Relaxed crystal structures

VBO3 (R-3c), relaxed in HSE06:
{"group": "R-3c", "cell": {"a": 4.609, "c": 14.573}, "sites": [["V", "6b", 0, 0, 0], ["B", "6a", 0, 0, 0.25], ["O", "18e", 0.2982, 0, 0.25]]}

In2V2O7 (Cm), relaxed in HSE06:
{"group": "Cm", "cell": {"a": 6.349, "b": 9.111, "c": 5.127, "beta": 100.41}, "sites": [["In", "4b", 0, 0.1871, 0], ["V", "2a", 0.2489, 0, 0.6026], ["V", "2a", 0.7492, 0, 0.3938], ["O", "2a", 0.0735, 0, 0.2786], ["O", "2a", 0.4991, 0, 0.5001], ["O", "2a", 0.9275, 0, 0.7252], ["O", "4b", 0.2313, 0.332, 0.2151], ["O", "4b", 0.2727, 0.1633, 0.8037]]}
